Relaxed surfaces of Lu6TaBi2 (P-62m)

Miller indices refer to the conventional cell with roughly a = 8.1 Å, c = 4.4 Å. A slab's termination, or an adsorbate's site, needn't be the most stable one. Unless it was free, the lattice is the bulk crystal's, which may come from another functional.

A (10-10) slab (4 Bi, 12 Lu and 2 Ta atoms), relaxed in r2SCAN:
18
Lattice="4.4259 0 0 0 8.0286 0 0 0 27.626" pbc="T T F"
Lu 0 5.851 7.932
Bi 2.213 0.008 8.012
Lu 2.213 3.025 8.593
Lu 0 0.816 10.319
Ta 0 4.004 10.334
Lu 2.213 5.915 10.366
Lu 2.213 2.995 11.964
Bi 2.213 7.986 12.683
Lu 0 5.53 13.072
Lu 0 1.515 14.554
Bi 2.213 3.972 14.943
Lu 2.213 7.009 15.662
Lu 2.213 1.9 17.26
Lu 0 4.83 17.307
Ta 0 8.019 17.292
Lu 2.213 7.039 19.033
Bi 2.213 4.023 19.614
Lu 0 1.837 19.694

A (11-20) slab (6 Bi, 18 Lu and 3 Ta atoms), relaxed in r2SCAN with the first 9 atoms held:
27
Lattice="4.4259 0 0 0 13.9059 0 0 0 26.1663" pbc="T T F"
Lu 2.213 6.953 11.634
Lu 0 4.236 11.998
Lu 0 9.669 11.998
Lu 0 0 12.689
Bi 2.213 2.318 13.566
Ta 0 6.953 13.566
Bi 2.213 11.588 13.566
Lu 2.213 5.28 14.532
Lu 2.213 8.626 14.532
Lu 2.213 0 7.571
Lu 0 2.699 8.253
Lu 0 11.207 8.253
Bi 2.213 4.738 9.283
Lu 0 6.953 9.269
Bi 2.213 9.168 9.283
Ta 0 0 9.531
Lu 2.213 1.66 10.501
Lu 2.213 12.246 10.501
Lu 2.213 0 15.676
Lu 0 2.767 16.036
Lu 0 11.139 16.036
Lu 0 6.953 16.7
Ta 0 0 17.509
Bi 2.213 4.652 17.567
Bi 2.213 9.254 17.567
Lu 2.213 1.737 18.565
Lu 2.213 12.169 18.565

A (21-30) slab (8 Bi, 24 Lu and 4 Ta atoms), relaxed in r2SCAN with the first 13 atoms held:
36
Lattice="4.4259 0 0 0 21.2416 0 0 0 26.4421" pbc="T T F"
Lu 0 19.795 11.275
Bi 2.213 6.069 11.425
Ta 0 1.517 12.301
Lu 0 15.765 12.754
Lu 2.213 3.343 12.934
Lu 0 11.475 12.876
Lu 2.213 8.738 13.032
Bi 2.213 18.207 13.177
Lu 2.213 0.057 13.566
Lu 0 6.14 13.903
Bi 2.213 13.655 14.053
Ta 0 9.104 14.929
Lu 0 2.11 15.382
Lu 2.213 14.744 7.742
Lu 0 17.671 8.024
Bi 2.213 19.71 8.808
Lu 0 12.231 8.9
Ta 0 15.119 9.662
Lu 2.213 1.146 10.338
Bi 2.213 10.403 10.284
Lu 2.213 16.921 10.339
Lu 0 3.911 10.539
Lu 0 8.231 10.744
Lu 2.213 13.657 10.921
Lu 2.213 10.921 15.538
Lu 0 19.16 15.5
Lu 2.213 16.389 15.68
Bi 2.213 4.542 15.767
Lu 2.213 7.578 16.248
Lu 0 13.777 16.535
Bi 2.213 0.07 16.672
Ta 0 16.746 17.476
Lu 0 10.091 17.816
Lu 2.213 18.644 18.185
Bi 2.213 12.237 18.426
Lu 2.213 15.303 18.858
